Relaxed structures: amorphous SiO2/HfO2 with an oxide layer of 75% Nd and 25% Ti

Each slab has the added oxide between SiO2 below and HfO2 above. Learned potentials melted, quenched and relaxed it. DFT then relaxed only its middle, for up to 12 steps.

A slab (Hf24Nd6O109Si24Ti2), relaxed in r2SCAN:
165
Lattice="10.5 0 0 0 10.5 0 0 0 29" pbc="T T F"
O 0.797 4.043 5.249
O 8.543 4.627 5.225
O 10.306 6.548 5.247
O 1.223 1.496 5.256
O 3.434 2.932 5.541
O 5.775 4.204 5.486
O 0.224 9.252 5.585
Si 10.056 5 5.73
Si 1.808 2.898 5.865
Si 1.114 0.074 6.038
Si 7.151 4.893 6.049
O 6.842 6.506 6.081
O 2.092 7.518 6.077
Si 0.482 7.724 6.129
O 2.669 10.062 6.091
Si 4.738 3.371 6.443
O 4.549 8.046 6.387
Si 3.081 8.616 6.725
Si 5.918 7.465 7.018
O 5.706 2.26 7.214
O 0.391 0.531 7.406
O 10.038 4.964 7.361
O 1.788 3.089 7.503
O 7.397 4.171 7.496
O 6.677 8.809 7.5
O 8.363 1.619 7.591
O 4.088 4.281 7.64
O 0.072 7.45 7.705
Si 7.131 2.637 7.98
Si 9.507 0.617 8.213
O 5.611 6.534 8.311
O 2.691 8.867 8.29
O 8.942 9.605 8.318
Si 2.647 4.184 8.375
O 1.87 5.605 8.365
Si 0.286 5.98 8.385
Si 7.537 9.067 8.846
O 8.156 7.574 9.433
O 6.929 2.753 9.587
O 9.784 1.201 9.703
Si 4.947 6.759 9.71
O 2.612 3.476 9.873
O 10.355 6.121 9.894
Si 2.846 8.843 9.886
O 3.737 5.76 10.012
O 4.415 8.282 10.038
O 6.803 9.666 10.114
Si 9.078 6.869 10.545
O 1.968 7.607 10.635
O 2.397 10.079 10.731
O 6.059 6.526 10.816
O 0.295 3.202 11.139
O 8.398 5.495 11.122
Si 9.887 1.847 11.164
Si 6.944 2.777 11.187
Si 2.813 6.336 11.245
Si 1.858 3.578 11.301
O 8.461 2.501 11.735
O 5.927 1.696 11.767
O 1.887 5.147 11.801
Si 6.973 5.648 11.813
O 9.448 7.796 11.848
O 6.429 4.142 11.957
Nd 5.819 8.629 12.145
O 10.404 0.867 12.292
O 3.838 6.862 12.339
Nd 0.813 9.328 12.298
O 2.427 2.728 12.55
O 7.059 6.709 13.011
O 4.606 10.475 13.089
Si 5.93 0.923 13.176
O 7.118 10.297 13.287
Ti 8.799 7.33 13.845
O 2.322 8.613 13.999
Nd 9.507 3.299 14.137
Si 2.672 2.708 14.178
O 9.366 5.771 14.234
O 10.309 8.429 14.338
O 6.186 1.779 14.521
O 3.867 3.74 14.528
Nd 3.784 6.146 14.496
O 4.932 8.115 14.494
O 2.874 1.206 14.693
O 9.02 1.347 14.928
Hf 3.74 9.851 14.861
O 1.314 3.392 14.968
O 7.699 8.302 15.04
Hf 7.616 0.151 15.361
O 5.811 5.721 15.452
Ti 1.183 8.059 15.488
O 1.766 6.325 15.682
O 8.259 3.913 15.972
O 5.496 9.939 16.011
Nd 5.785 3.554 16.067
Hf 6.113 7.575 16.19
O 2.336 9.364 16.353
Hf 1.687 4.43 16.735
O 8.601 9.899 16.89
O 0.098 8.094 17.134
O 4.287 7.215 17.17
O 6.891 1.346 17.325
O 3.558 4.285 17.274
O 7.529 6.478 17.445
O 3.765 1.01 17.592
O 0.095 5.403 17.635
Hf 8.574 4.765 17.687
Si 9.729 9.341 17.799
Hf 5.485 10.45 17.983
O 0.31 0.066 18.066
O 1.369 2.971 18.094
O 6.507 8.716 18.12
Hf 2.371 10.084 18.249
O 6.72 3.88 18.348
O 9.208 3.18 18.814
O 4.1 9.279 18.973
Hf 7.395 2.168 19.14
Nd 3.57 2.771 19.061
Hf 0.339 6.933 19.055
Hf 3.75 7.259 19.062
O 1.828 8.337 19.073
O 9.244 8.523 19.13
Hf 0.133 1.804 19.22
Hf 7.375 7.373 19.243
O 2.11 5.938 19.609
O 8.905 0.851 19.726
O 2.03 1.01 19.73
O 5.619 1.175 19.654
O 8.985 6.02 19.663
O 5.549 6.444 19.701
O 0.27 2.122 21.337
O 3.776 2.119 21.332
O 7.281 2.119 21.332
O 0.279 7.375 21.346
O 3.785 7.374 21.337
O 7.28 7.372 21.341
O 0.277 4.848 21.535
O 3.78 4.846 21.523
O 7.279 4.844 21.532
O 0.275 10.094 21.538
O 3.776 10.094 21.531
O 7.279 10.091 21.533
Hf 2.026 0.711 21.82
Hf 5.528 0.708 21.814
Hf 9.026 0.711 21.821
Hf 2.03 5.965 21.821
Hf 5.53 5.963 21.82
Hf 9.027 5.964 21.827
Hf 0.276 3.376 22.921
Hf 3.778 3.376 22.913
Hf 7.277 3.372 22.918
Hf 0.277 8.627 22.931
Hf 3.779 8.625 22.924
Hf 7.277 8.624 22.927
O 2.026 2.084 23.288
O 5.529 2.08 23.283
O 9.023 2.081 23.294
O 2.031 4.524 23.343
O 5.525 4.522 23.344
O 2.036 7.333 23.296
O 5.529 7.33 23.297
O 9.027 7.332 23.303
O 5.527 9.773 23.347
O 9.025 4.523 23.351
O 2.027 9.776 23.351
O 9.025 9.775 23.355

A slab (Hf24Nd6O109Si24Ti2), relaxed in r2SCAN:
165
Lattice="10.5 0 0 0 10.5 0 0 0 29" pbc="T T F"
O 4.267 8.167 5.131
O 5.078 5.465 5.184
O 4.216 2.88 5.259
O 3.462 0.288 5.374
O 9.48 2.924 5.571
O 6.843 3.628 5.623
O 1.594 2.156 5.653
Si 5.203 6.975 5.81
O 1.657 8.867 5.77
Si 3.172 1.799 5.93
Si 5.261 3.991 5.884
O 6.788 7.422 5.912
Si 3.259 9.254 5.881
O 10.28 0.239 6.006
O 8.656 5.58 6.093
O 9.494 8.159 6.142
Si 0.085 1.847 6.202
Si 8.335 3.964 6.198
Si 0.212 9.227 6.493
Si 8.275 7.118 6.574
O 4.516 6.729 7.25
O 3.427 1.845 7.541
O 4.916 3.97 7.497
O 3.715 9.208 7.452
O 0.013 2.103 7.804
O 8.313 3.641 7.778
O 0.502 9.185 8.112
O 8.092 7.309 8.194
Si 3.869 7.798 8.249
Si 4.4 2.756 8.47
Si 9.313 2.744 8.672
O 2.362 7.375 8.677
O 10.049 5.646 8.834
O 5.733 1.923 8.865
O 8.29 1.591 9.26
Si 1.216 8.403 9.288
Si 9.164 6.919 9.367
O 4.842 7.91 9.55
O 1.664 4.212 9.723
O 3.944 3.408 9.873
Si 6.886 1.937 9.985
Si 0.182 4.715 9.994
O 10.369 7.822 9.976
O 9.761 3.413 10.056
O 1.919 9.401 10.342
O 6.773 3.471 10.575
O 8.278 6.593 10.634
Si 2.683 3.631 10.873
Si 5.029 7.841 11.167
O 6.735 1.002 11.332
O 0.122 5.435 11.44
O 6.539 8.033 11.747
O 2.473 2.34 11.752
O 4.556 6.46 11.807
Si 2.485 8.943 11.785
O 4.098 9.021 11.777
O 2.603 4.884 12.02
O 1.925 7.431 12.008
Si 6.586 3.86 12.112
Si 7.644 6.885 12.077
Si 1.387 5.952 12.341
O 7.212 5.305 12.408
O 5.123 3.8 12.832
Si 7.096 1.214 12.926
O 7.529 2.852 13.01
O 2.038 9.901 12.981
Ti 4.468 5.52 13.437
O 8.489 7.176 13.397
O 8.306 0.35 13.532
O 5.781 1.005 13.843
Nd 3.472 1.915 13.763
O 0.738 5.87 13.788
Nd 9.184 4.762 14.031
O 10.224 2.317 14.164
O 5.76 6.2 14.455
Si 2.001 9.624 14.61
O 3.424 5.03 14.788
O 0.475 10.102 14.909
Ti 9.472 0.538 14.995
O 3.164 0.084 15.181
O 2.3 8.172 15.206
Nd 7.301 7.763 15.461
Si 0.413 2.738 15.579
O 2.012 2.509 15.672
O 4.633 2.429 15.768
O 0.03 4.271 15.827
O 8.121 5.576 15.937
O 5.721 9.359 15.945
Hf 6.002 0.833 16.017
O 7.469 2.276 16.015
Nd 6.037 4.359 16.045
Nd 1.549 6.065 15.952
O 8.604 9.818 16.135
O 10.044 1.707 16.52
Nd 3.736 9.143 17.207
Hf 3.25 2.301 17.361
O 10.443 6.748 17.48
O 4.723 0.817 17.635
O 5.213 6.808 17.573
O 2.167 0.606 17.789
O 2.198 4.237 17.818
O 7.17 0.545 17.897
Hf 8.48 2.279 17.916
O 4.679 3.946 17.888
O 2.509 7.216 17.88
O 7.809 7.625 17.891
O 7.31 4.066 17.971
Hf 8.865 5.662 18.186
Hf 8.642 9.546 18.237
O 9.807 3.731 18.423
Hf 3.736 5.672 18.451
O 9.62 0.833 18.871
O 10.397 9.023 18.957
O 5.053 9.128 19.22
Hf 1.009 7.401 19.308
Hf 1.052 0.323 19.403
Hf 6.25 7.442 19.355
Hf 5.854 0.499 19.489
Hf 0.964 4.103 19.478
Hf 6.018 3.823 19.564
O 4.847 2.209 19.787
O 1.833 2.266 19.819
O 7.452 2.26 19.848
O 7.583 5.819 19.843
O 10.257 5.821 19.755
O 5.034 5.718 19.913
O 2.186 9.183 19.914
O 7.506 9.272 19.901
O 2.302 5.699 19.951
O 1.071 0.485 21.561
O 6.32 0.482 21.561
O 1.07 3.983 21.563
O 6.318 3.985 21.563
O 1.07 7.485 21.56
O 6.321 7.48 21.56
O 3.598 0.485 21.762
O 8.85 0.481 21.761
O 3.598 3.987 21.761
O 8.848 3.979 21.762
O 3.599 7.485 21.759
O 8.849 7.482 21.759
Hf 2.488 2.236 22.046
Hf 7.737 2.23 22.047
Hf 2.487 5.736 22.046
Hf 7.738 5.731 22.045
Hf 2.488 9.234 22.046
Hf 7.739 9.233 22.046
Hf 5.073 0.483 23.148
Hf 10.326 0.48 23.148
Hf 5.073 3.984 23.149
Hf 10.324 3.979 23.148
Hf 5.075 7.483 23.147
Hf 10.323 7.481 23.147
O 1.121 2.232 23.519
O 6.368 2.232 23.517
O 1.122 5.734 23.519
O 6.372 5.736 23.52
O 1.121 9.232 23.519
O 6.37 9.236 23.517
O 3.928 2.237 23.574
O 9.18 2.23 23.573
O 3.93 5.737 23.573
O 9.181 5.731 23.57
O 3.93 9.233 23.573
O 9.18 9.231 23.572

A slab (Hf24Nd6O109Si24Ti2), relaxed in r2SCAN:
165
Lattice="10.5 0 0 0 10.5 0 0 0 29" pbc="T T F"
O 6.141 0.869 5.053
O 5.346 5.989 5.232
O 4.824 8.987 5.174
O 8.602 1.873 5.34
O 6.362 3.542 5.28
O 3.577 0.885 5.674
Si 7.016 2.098 5.68
Si 4.957 0.007 5.782
O 0.947 1.643 5.814
O 10.083 3.88 5.803
Si 5.143 7.518 5.841
O 1.465 5.712 5.908
O 9.335 6.486 5.864
Si 9.977 2.309 6.149
Si 5.979 4.816 6.21
O 6.708 7.78 6.322
Si 10.425 5.354 6.36
Si 2.174 0.802 6.494
O 1.809 9.721 6.466
Si 7.979 6.825 6.74
O 3.753 7.246 6.705
O 7.331 5.355 6.929
Si 2.366 6.455 7.059
O 6.782 2.084 7.293
O 5.356 10.391 7.379
O 5.014 4.557 7.49
O 1.222 7.476 7.604
O 9.706 1.882 7.696
Si 1.21 9.049 7.814
O 10.347 5.186 7.975
O 2.41 1.189 8.09
O 8.545 7.534 8.059
O 10.334 9.829 8.089
Si 6.513 0.741 8.15
O 2.702 5.34 8.186
O 7.905 10.429 8.169
Si 9.359 0.531 8.53
Si 4.13 4.897 8.807
O 2.166 9.322 9.099
Si 2.451 0.355 9.515
O 6.227 1.388 9.609
Si 10.32 5.034 9.594
Si 8.525 7.229 9.65
O 4.7 6.153 9.663
O 4.144 3.596 9.766
O 7.301 6.192 9.903
O 9.256 0.937 10.075
O 9.234 4.018 10.147
O 9.914 6.549 10.135
O 3.923 0.381 10.162
O 1.262 4.672 10.289
O 8.269 8.482 10.649
O 1.432 0.808 10.676
Si 5.926 6.157 10.728
Si 5.244 0.915 10.824
Nd 8.158 2.451 11.18
Si 4.583 3.689 11.345
O 5.838 4.705 11.477
O 6.137 10.383 11.619
O 5.811 7.418 11.72
O 5.189 2.242 11.76
Si 1.652 4.247 11.794
Ti 6.982 8.813 11.912
O 3.246 4.097 12.1
O 0.963 2.836 12.173
Si 1.355 1.242 12.259
O 1.242 5.472 12.761
O 2.787 0.897 12.882
O 0.157 0.597 13.193
O 8.393 1.879 13.409
O 7.787 8.774 13.456
Nd 9.616 7.263 13.638
O 7.893 5.896 13.717
Si 9.715 1.454 14.278
O 6.067 3.876 14.287
O 5.47 10.359 14.291
Ti 3.8 0.502 14.426
Si 1.563 5.778 14.354
O 1.694 7.374 14.465
Si 7.129 4.965 14.809
O 0.113 2.641 14.88
O 0.058 5.514 14.929
Nd 6.675 1.865 15.141
O 2.689 4.93 15.099
O 4.173 2.105 15.229
O 9.016 0.726 15.61
O 8.222 3.988 15.589
Nd 6.742 8.463 15.626
O 2.923 10.007 15.559
O 9.067 7.954 15.721
O 6.398 6.004 15.888
Hf 10.142 4.024 16.251
Hf 3.291 3.496 16.421
Nd 2.628 8.073 16.465
O 6.415 10.362 16.844
O 1.485 3.331 17.201
O 4.322 4.664 17.65
O 0.208 5.801 17.571
O 4.633 7.436 17.601
Hf 9.566 7.482 17.564
Hf 9.017 0.861 17.686
O 0.812 8.424 17.732
O 9.479 2.885 17.773
O 7.429 7.585 17.804
O 4.086 2.135 17.896
Hf 6.104 5.8 17.989
O 0.479 0.872 18.095
O 7.226 1.897 18.061
O 7.94 5.045 18.107
Hf 5.381 0.641 18.384
O 8.974 9.533 18.603
O 3.481 9.759 18.63
Hf 0.727 2.685 19.192
Hf 8.001 3.462 19.32
Hf 4.276 8.153 19.446
Hf 4.218 3.382 19.499
O 6.003 4.301 19.51
Hf 0.783 5.754 19.515
Nd 1.272 9.859 19.512
O 2.197 4.307 19.572
Hf 7.569 8.481 19.579
O 5.922 9.565 19.586
O 9.954 4.322 19.769
O 9.511 7.135 19.811
O 5.993 6.993 19.908
O 2.445 7.188 19.901
O 2.28 1.612 20.009
O 9.386 1.749 19.965
O 5.566 1.793 20.018
O 0.679 3.067 21.608
O 4.172 3.07 21.606
O 7.68 3.067 21.605
O 0.677 8.316 21.603
O 4.172 8.319 21.602
O 7.68 8.317 21.6
O 0.681 0.54 21.797
O 4.18 0.544 21.797
O 7.681 0.542 21.798
O 0.683 5.789 21.798
O 4.18 5.793 21.797
O 7.682 5.791 21.792
Hf 2.43 1.661 22.09
Hf 5.932 1.659 22.089
Hf 9.432 1.659 22.09
Hf 2.43 6.91 22.089
Hf 5.932 6.909 22.084
Hf 9.433 6.908 22.085
Hf 0.681 4.324 23.192
Hf 4.18 4.326 23.189
Hf 7.683 4.325 23.185
Hf 0.68 9.572 23.187
Hf 4.18 9.575 23.187
Hf 7.681 9.571 23.185
O 2.432 0.225 23.616
O 5.931 0.223 23.615
O 9.432 0.222 23.617
O 2.43 3.034 23.562
O 5.93 3.034 23.557
O 9.431 3.031 23.56
O 2.433 5.476 23.619
O 5.934 5.475 23.612
O 9.43 5.474 23.614
O 2.428 8.283 23.558
O 5.931 8.283 23.552
O 9.43 8.28 23.555

A slab (Hf24Nd6O109Si24Ti2), relaxed in r2SCAN:
165
Lattice="10.5 0 0 0 10.5 0 0 0 29" pbc="T T F"
O 1.266 4.502 5.093
O 0.423 7.21 5.202
O 9.204 5.132 5.27
O 2.024 1.841 5.419
O 6.231 4.824 5.458
O 7.524 7.031 5.527
O 1.295 9.807 5.486
O 9.134 9.117 5.641
O 6.347 9.361 5.608
Si 0.225 5.643 5.658
O 3.734 3.728 5.802
Si 2.143 3.384 5.922
Si 7.704 5.474 5.865
Si 0.193 8.676 5.927
O 3.873 10.435 6.01
Si 7.675 8.526 6.088
Si 2.305 0.413 6.152
Si 4.957 4.532 6.487
Si 5.14 9.681 6.683
O 4.251 5.845 7.125
O 0.579 5.734 7.252
O 7.866 5.01 7.413
O 4.654 8.32 7.423
O 1.551 3.405 7.464
O 0.396 8.59 7.518
O 2.048 0.667 7.736
O 5.615 3.677 7.704
O 7.579 8.41 7.714
O 5.914 10.472 7.885
O 7.849 2.363 8.153
Si 7.139 3.821 8.233
Si 4.088 7.032 8.213
Si 1.022 4.642 8.376
O 2.556 7.418 8.563
Si 7.001 9.549 8.708
O 10.359 1.363 8.898
Si 1.189 8.236 8.866
Si 8.768 1.449 9.136
O 9.99 4.488 9.063
O 8.263 10.434 9.1
Si 1.325 0.708 9.164
O 5.129 6.635 9.381
O 7.964 6.668 9.54
O 2.052 4.958 9.614
O 1.35 9.652 9.669
O 7.402 4.295 9.792
Si 8.775 5.279 9.846
O 0.267 7.34 9.867
O 6.448 8.746 10.006
O 2.127 1.583 10.232
Si 6.502 7.112 10.172
O 8.399 2.04 10.559
O 4.331 2.659 11.321
Si 2.355 5.1 11.283
O 9.43 5.555 11.302
Si 10.453 6.853 11.403
Si 2.803 2.289 11.532
O 6.385 6.416 11.617
O 3.812 5.501 11.809
O 1.895 3.632 11.879
O 1.335 6.197 11.947
Nd 5.931 4.082 11.985
Si 8.525 1.737 12.123
O 9.828 7.966 12.37
O 7.653 0.421 12.475
O 10.064 1.515 12.511
O 2.61 1.316 12.835
O 7.906 3.031 12.843
O 6.833 8.552 12.927
O 5.004 10.434 12.852
O 2.616 9.302 13.222
Si 6.543 10.094 13.285
Si 3.505 0.102 13.503
Nd 4.937 7.031 13.488
Nd 0.387 9.953 13.509
Ti 8.261 7.501 13.832
Nd 10.046 3.543 14.002
O 8.731 5.712 14.003
O 5.778 4.91 14.155
O 9.27 8.663 14.827
O 6.831 7.147 14.936
O 6.677 10.355 14.887
O 3.692 0.557 15.073
O 10.329 1.219 15.075
O 4.211 8.245 15.425
Hf 7.309 5.182 15.469
O 8.34 3.453 15.599
O 1.27 9.261 15.701
O 1.014 3.788 15.752
O 1.151 6.721 16.111
Hf 5.097 10.001 16.218
Nd 8.411 1.242 16.314
Ti 2.593 8.162 16.458
Nd 1.586 1.561 16.556
O 8.757 6.53 16.551
Hf 10.187 8.111 16.593
O 5.939 1.208 17.108
Hf 1.366 5.04 17.25
O 3.273 6.192 17.424
O 3.49 9.635 17.404
O 9.315 9.728 17.536
O 6.756 5.009 17.632
O 10.034 1.905 17.838
O 2.56 3.443 17.758
O 6.064 9.355 17.983
O 1.598 8.337 18.085
O 10.057 4.674 18.32
Hf 8.514 6.07 18.451
O 9.959 7.433 18.663
O 2.482 1.016 18.775
Hf 6.082 0.879 19.023
Si 3.343 6.138 19.047
O 7.504 2.383 19.114
Hf 6.193 3.99 19.309
Hf 2.57 9.572 19.281
Hf 9.601 3.021 19.359
O 1.91 5.465 19.423
Hf 9.393 9.167 19.437
O 4.846 2.442 19.504
O 3.936 7.611 19.532
O 7.594 7.556 19.538
Hf 2.704 2.801 19.581
Hf 5.83 8.397 19.658
O 4.472 5.139 19.802
O 7.909 4.82 20.01
O 0.676 10.011 20.002
O 4.592 10.181 20.004
O 7.669 10.264 19.97
O 0.826 2.663 20.134
O 2.613 3.786 21.609
O 6.116 3.778 21.612
O 9.612 3.781 21.609
O 2.608 9.032 21.609
O 6.114 9.029 21.614
O 9.604 9.032 21.612
O 2.613 1.056 21.81
O 6.113 1.053 21.817
O 9.611 1.057 21.813
O 2.611 6.309 21.794
O 6.11 6.303 21.802
O 9.608 6.306 21.799
Hf 0.859 5.191 22.087
Hf 4.359 5.189 22.092
Hf 7.86 5.187 22.092
Hf 0.86 10.442 22.098
Hf 4.361 10.442 22.105
Hf 7.862 10.439 22.105
Hf 2.613 2.528 23.195
Hf 6.115 2.524 23.199
Hf 9.615 2.527 23.197
Hf 2.609 7.772 23.188
Hf 6.111 7.77 23.192
Hf 9.609 7.771 23.191
O 0.864 1.376 23.626
O 4.362 1.376 23.631
O 7.864 1.374 23.633
O 0.862 3.817 23.56
O 4.36 3.816 23.564
O 7.865 3.815 23.567
O 0.861 6.621 23.614
O 4.357 6.62 23.618
O 7.86 6.619 23.619
O 0.856 9.062 23.563
O 4.356 9.06 23.567
O 7.858 9.059 23.572

A slab (Hf24Nd6O109Si24Ti2), relaxed in r2SCAN:
165
Lattice="10.5 0 0 0 10.5 0 0 0 29" pbc="T T F"
O 4.432 2.27 5.125
O 1.666 3.479 5.242
O 6.175 0.134 5.411
O 7.003 2.709 5.543
O 9.395 3.806 5.47
O 8.606 9.774 5.794
Si 5.783 1.675 5.852
Si 3.135 2.977 5.858
O 7.207 5.324 6.085
O 6.801 7.912 6.067
O 0.163 8.031 6.117
Si 0.353 3.848 6.194
Si 7.929 3.869 6.196
Si 7.053 9.508 6.237
O 0.58 0.2 6.351
O 3.737 4.37 6.423
Si 10.016 9.482 6.534
O 2.503 6.864 6.57
O 0.433 5.36 6.81
O 2.725 1.775 6.864
Si 6.63 6.561 6.972
Si 0.928 6.899 7.023
Si 3.577 5.791 7.169
O 0.365 2.667 7.34
O 5.041 6.431 7.261
Si 1.262 1.297 7.354
O 5.627 1.62 7.487
O 8.175 3.65 7.782
O 6.676 9.743 7.81
O 9.646 9.429 8.102
O 7.392 6.573 8.417
Si 6.426 0.661 8.544
O 2.892 5.455 8.601
O 0.65 7.372 8.579
O 1.536 0.612 8.782
O 7.923 1.244 8.807
Si 8.22 2.8 9.16
Si 10.2 8.49 9.289
O 5.487 0.401 9.809
O 9.703 2.919 9.787
Si 8.048 6.505 9.922
O 8.934 7.891 10.112
O 1.345 4.53 10.185
Si 2.576 5.673 10.177
Si 1.579 0.133 10.309
O 7.098 3.208 10.258
O 9.18 5.362 10.289
O 4.966 8.371 10.424
O 0.453 9.412 10.426
Si 10.316 4.187 10.587
O 4.2 5.71 10.642
O 3.055 10.135 10.64
Si 4.651 9.924 10.796
O 6.771 6.503 10.919
O 1.949 6.795 11.129
Si 5.186 6.911 11.118
O 1.066 1.247 11.346
Si 6.82 3.053 11.879
O 5.204 3.065 12.085
O 0.051 3.593 12.119
O 5.076 10.415 12.269
O 7.282 1.52 12.372
Si 1.165 2.431 12.478
O 2.63 3.1 12.455
O 7.576 4.186 12.672
O 4.908 7.183 12.684
Nd 9.585 9.268 12.749
O 9.658 7.117 13.019
Si 6.45 0.282 13.078
O 7.348 9.445 13.131
Si 4.066 3.328 13.194
Nd 1.328 6.712 13.31
O 1.344 9.026 13.464
O 4.043 4.893 13.628
O 0.86 1.693 13.878
Si 4.616 6.339 14.041
Nd 8.152 5.716 14.224
O 4.199 2.452 14.514
O 6.14 0.569 14.644
O 10.08 4.55 14.813
O 3.315 7.024 14.752
O 5.947 6.49 14.902
O 3.701 9.995 14.867
Hf 1.657 10.422 14.858
O 10.004 10.252 14.991
Nd 9.359 2.256 15.36
O 7.444 3.712 15.519
O 8.27 7.996 15.547
Nd 6.186 8.845 15.545
Ti 4.338 0.986 15.669
O 0.567 6.976 15.889
O 2.679 1.223 16.439
Hf 9.838 8.72 16.444
O 1.481 9.226 16.47
Hf 0.262 4.977 16.625
Hf 2.603 7.513 16.596
O 0.561 2.984 16.683
O 5.336 0.361 17.152
O 2.239 5.55 17.192
O 4.667 7.867 17.172
O 8.794 5.424 17.298
Hf 7.176 4.051 17.384
O 9.057 10.341 17.5
O 8.543 2.511 17.617
O 5.806 5.499 18.202
Nd 1.899 2.255 18.405
O 9.259 7.921 18.359
O 5.778 2.844 18.501
O 2.186 7.663 18.58
O 0.305 4.664 18.785
Hf 5.478 7.684 18.991
O 6.775 9.314 19.046
Hf 5.518 0.578 19.111
O 3.191 4.033 19.274
Hf 2.003 5.714 19.256
Hf 9.078 6.023 19.278
Hf 8.902 9.682 19.264
Ti 8.856 2.559 19.38
O 4.183 9.334 19.45
O 0.525 9.883 19.372
O 7.975 4.178 19.497
Hf 5.096 4.353 19.61
O 0.042 1.941 19.824
O 7.535 1.264 19.86
O 3.816 1.397 19.873
O 3.999 6.498 19.943
O 7.293 6.828 19.927
Hf 2.2 9.143 19.87
O 0.361 6.796 20.038
O 2.082 0.106 21.521
O 5.583 0.11 21.521
O 9.09 0.105 21.522
O 2.081 5.356 21.522
O 5.58 5.358 21.52
O 9.089 5.357 21.522
O 2.081 2.634 21.717
O 5.578 2.637 21.714
O 9.079 2.634 21.719
O 2.078 7.884 21.721
O 5.578 7.885 21.717
O 9.075 7.883 21.72
Hf 0.33 1.521 22.005
Hf 3.829 1.522 22.005
Hf 7.328 1.524 22.006
Hf 0.327 6.771 22.008
Hf 3.827 6.773 22.006
Hf 7.326 6.772 22.008
Hf 2.081 4.107 23.106
Hf 5.579 4.108 23.105
Hf 9.082 4.107 23.106
Hf 2.079 9.358 23.107
Hf 5.579 9.359 23.106
Hf 9.079 9.357 23.107
O 0.331 0.151 23.479
O 3.828 0.153 23.477
O 7.331 0.152 23.476
O 0.33 2.961 23.529
O 3.831 2.962 23.531
O 7.327 2.963 23.53
O 0.331 5.402 23.481
O 3.829 5.404 23.479
O 7.33 5.402 23.477
O 0.326 8.211 23.531
O 3.829 8.213 23.532
O 7.325 8.211 23.534
